Relaxed crystal structures

Sc2NiGa2 (Amm2), relaxed in r2SCAN:
{"group": "Amm2", "cell": {"a": 3.229, "b": 4.152, "c": 12.712}, "sites": [["Sc", "2a", 0, 0, 0], ["Sc", "2a", 0, 0, 0.2499], ["Ni", "2b", 0.5, 0, 0.4211], ["Ga", "2b", 0.5, 0, 0.6165], ["Ga", "2b", 0.5, 0, 0.8233]]}

Ba2NiPt2 (P-3m1), relaxed in r2SCAN:
{"group": "P-3m1", "cell": {"a": 4.411, "c": 9.495}, "sites": [["Ni", "1a", 0, 0, 0], ["Pt", "2d", "1/3", "2/3", 0.9461], ["Ba", "2d", "1/3", "2/3", 0.2653]]}

Sr2NiSi2 (C2/m), relaxed in r2SCAN:
{"group": "C2/m", "cell": {"a": 11.559, "b": 4.136, "c": 11.192, "beta": 110.34}, "sites": [["Sr", "4i", 0.0088, 0, 0.3294], ["Sr", "4i", 0.1927, 0, 0.1241], ["Ni", "4i", 0.2356, 0, 0.5664], ["Si", "4i", 0.3363, 0, 0.4283], ["Si", "4i", 0.4658, 0, 0.0857]]}

Ba2NiGe2 (C2/m), relaxed in r2SCAN:
{"group": "C2/m", "cell": {"a": 12.414, "b": 4.4, "c": 11.228, "beta": 118.02}, "sites": [["Ba", "4i", 0.9923, 0, 0.3386], ["Ba", "4i", 0.1923, 0, 0.1109], ["Ni", "4i", 0.3094, 0, 0.6605], ["Ge", "4i", 0.2862, 0, 0.4356], ["Ge", "4i", 0.5032, 0, 0.119]]}

Ba2NiGe2 (P21/m), relaxed in r2SCAN:
{"group": "P2_1/m", "cell": {"a": 5.394, "b": 4.279, "c": 12.984, "beta": 95.48}, "sites": [["Ba", "2e", 0.4172, 0.25, 0.1522], ["Ba", "2e", 0.0264, 0.25, 0.6248], ["Ni", "2e", 0.9194, 0.25, 0.0398], ["Ge", "2e", 0.1003, 0.25, 0.8867], ["Ge", "2e", 0.4858, 0.25, 0.4394]]}

Sr2NiSi2 (P21/m), relaxed in r2SCAN:
{"group": "P2_1/m", "cell": {"a": 5.089, "b": 4.119, "c": 12.296, "beta": 96}, "sites": [["Sr", "2e", 0.4096, 0.25, 0.1558], ["Sr", "2e", 0.0314, 0.25, 0.6265], ["Ni", "2e", 0.902, 0.25, 0.0392], ["Si", "2e", 0.1097, 0.25, 0.8881], ["Si", "2e", 0.4849, 0.25, 0.4407]]}

Ba2NiGe2 (Pbcm), relaxed in r2SCAN:
{"group": "Pbcm", "cell": {"a": 5.398, "b": 25.792, "c": 4.284}, "sites": [["Ba", "4d", 0.3781, 0.0761, 0.25], ["Ba", "4d", 0.1182, 0.8123, 0.25], ["Ni", "4d", 0.9068, 0.0196, 0.25], ["Ge", "4d", 0.1346, 0.9441, 0.25], ["Ge", "4d", 0.3799, 0.2196, 0.25]]}

Ba2NiGe2 (P-1), relaxed in r2SCAN:
{"group": "P-1", "cell": {"a": 6.61, "b": 6.662, "c": 13.267, "alpha": 87.95, "beta": 79.65, "gamma": 78.86}, "sites": [["Ni", "2i", 0.163, 0.8945, 0.0353], ["Ni", "2i", 0.2079, 0.4961, -0.0016], ["Ge", "2i", 0.0223, 0.2334, 0.0766], ["Ge", "2i", 0.4347, 0.6426, 0.0878], ["Ba", "2i", 0.4911, 0.1423, 0.1408], ["Ba", "2i", 0.9178, 0.6917, 0.1829], ["Ba", "2i", 0.9284, 0.1348, 0.3703], ["Ba", "2i", 0.4103, 0.6189, 0.3703], ["Ge", "2i", 0.4046, 0.1181, 0.4363], ["Ge", "2i", 0.8894, 0.6307, 0.4452]]}
